Relaxed structures: P42/ncm AuI(001) on F-43m InP(110)

4 cells of AuI(001) on 3 of InP(110), with [110] along [001]; the film is strained by +3.2% and −2.7% in the plane and +0.1% along its normal. The learned potential PET-MAD placed the film on the substrate, for up to three pairs of terminations. DFT then relaxed up to 6 Å on each side of the interface, with the rest of the substrate held and the rest of the film rigid, and the same atoms of each slab alone.

The interface (24 Au, 24 I, 33 In and 33 P atoms), relaxed in r2SCAN+rVV10:
114
Lattice="0 5.886 0 -12.4861 0 0 0 0 56" pbc="T T F"
P -10.407 4.235 6.693
P -6.245 4.235 6.693
P -2.083 4.235 6.693
In -8.327 5.468 7.354
In -4.165 5.468 7.354
In -0.003 5.468 7.354
In -10.403 2.93 8.913
In -6.24 2.93 8.913
In -2.079 2.93 8.913
P -12.484 1.466 9.013
P -8.322 1.466 9.013
P -4.16 1.466 9.013
P -10.404 4.383 11.047
P -6.242 4.383 11.047
P -2.08 4.383 11.047
In -12.484 5.865 11.107
In -8.322 5.865 11.107
In -4.16 5.865 11.107
P -8.324 1.472 13.153
P -4.162 1.472 13.153
P 0 1.472 13.153
In -10.405 2.943 13.153
In -6.243 2.943 13.153
In -2.081 2.943 13.153
In -8.324 0 15.234
In -4.162 0 15.234
In 0 0 15.234
P -10.405 4.415 15.234
P -6.243 4.415 15.234
P -2.081 4.415 15.234
P -8.324 1.472 17.315
P -4.162 1.472 17.315
P 0 1.472 17.315
In -10.405 2.943 17.315
In -6.243 2.943 17.315
In -2.081 2.943 17.315
In -8.324 0 19.396
In -4.162 0 19.396
In 0 0 19.396
P -10.405 4.415 19.396
P -6.243 4.415 19.396
P -2.081 4.415 19.396
P -8.324 1.472 21.477
P -4.162 1.472 21.477
P 0 1.472 21.477
In -10.405 2.943 21.477
In -6.243 2.943 21.477
In -2.081 2.943 21.477
In -8.328 5.867 23.535
In -4.156 5.872 23.538
In -0.011 5.872 23.537
P -10.413 4.394 23.571
P -6.241 4.395 23.569
P -2.083 4.38 23.59
P -8.329 1.478 25.618
P -4.164 1.473 25.632
P -0.006 1.472 25.631
In -10.408 2.949 25.701
In -6.249 2.948 25.697
In -2.085 2.95 25.745
In -8.332 5.513 27.325
In -4.162 5.482 27.316
In -0.012 5.481 27.316
P -10.402 4.232 27.908
P -6.26 4.233 27.9
P -2.087 4.225 27.974
I -8.41 1.148 30.792
I -2.183 1.098 30.898
I -11.64 3.997 31.133
I -5.198 3.999 31.155
Au -9.905 1.056 32.993
Au -6.929 1.057 33.003
Au -3.653 1.059 33.107
Au -0.704 1.057 33.1
Au -9.942 4.006 33.127
Au -6.902 4.006 33.142
Au -0.687 4.003 33.25
Au -3.662 4.005 33.267
I -11.487 1.051 35.1
I -5.35 1.052 35.112
I -8.43 4.001 35.281
I -2.164 4 35.432
I -8.419 1.054 37.991
I -2.176 1.054 37.991
I -11.541 3.997 37.991
I -5.298 3.997 37.991
Au -11.533 2.531 40.166
Au -8.417 2.529 40.163
Au -5.29 2.531 40.166
Au -2.174 2.529 40.163
Au -11.539 5.471 40.163
Au -8.412 5.474 40.166
Au -5.296 5.471 40.163
Au -2.168 5.474 40.166
I -11.543 1.057 42.336
I -5.3 1.057 42.336
I -8.421 4 42.336
I -2.178 4 42.336
I -8.416 1.059 45.062
I -2.173 1.059 45.062
I -11.537 4.002 45.062
I -5.294 4.002 45.062
Au -9.985 1.056 47.185
Au -6.852 1.056 47.188
Au -3.742 1.056 47.185
Au -0.609 1.056 47.188
Au -9.974 3.999 47.188
Au -6.863 4 47.185
Au -3.731 3.999 47.188
Au -0.62 4 47.185
I -11.538 1.066 49.319
I -5.295 1.066 49.319
I -8.417 4.009 49.319
I -2.174 4.009 49.319

The strained slab of P42/ncm AuI(001) alone (24 Au and 24 I atoms), relaxed in r2SCAN+rVV10:
48
Lattice="0 5.886 0 -12.4861 0 0 0 0 32" pbc="T T F"
I -8.422 1.05 6.859
I -2.177 1.049 6.858
I -11.543 3.993 6.864
I -5.299 3.993 6.865
Au -9.974 1.046 8.983
Au -6.872 1.046 8.984
Au -3.727 1.046 8.983
Au -0.627 1.046 8.984
Au -9.989 3.989 8.986
Au -6.855 3.989 8.986
Au -3.744 3.989 8.986
Au -0.611 3.989 8.985
I -11.543 1.047 11.09
I -5.299 1.048 11.088
I -8.422 3.99 11.095
I -2.177 3.99 11.095
I -8.425 1.049 13.823
I -2.182 1.049 13.823
I -11.546 3.992 13.823
I -5.303 3.992 13.823
Au -11.539 2.527 15.998
Au -8.423 2.524 15.994
Au -5.295 2.527 15.998
Au -2.18 2.524 15.994
Au -11.544 5.467 15.994
Au -8.417 5.47 15.998
Au -5.301 5.467 15.994
Au -2.174 5.47 15.998
I -11.548 1.052 18.167
I -5.305 1.052 18.167
I -8.426 3.995 18.167
I -2.183 3.995 18.167
I -8.421 1.055 20.894
I -2.178 1.055 20.894
I -11.543 3.998 20.894
I -5.3 3.998 20.894
Au -9.99 1.052 23.016
Au -6.858 1.052 23.02
Au -3.747 1.052 23.016
Au -0.615 1.052 23.02
Au -9.979 3.995 23.02
Au -6.869 3.995 23.016
Au -3.736 3.995 23.02
Au -0.625 3.995 23.016
I -11.544 1.061 25.15
I -5.301 1.061 25.15
I -8.422 4.004 25.15
I -2.179 4.004 25.15
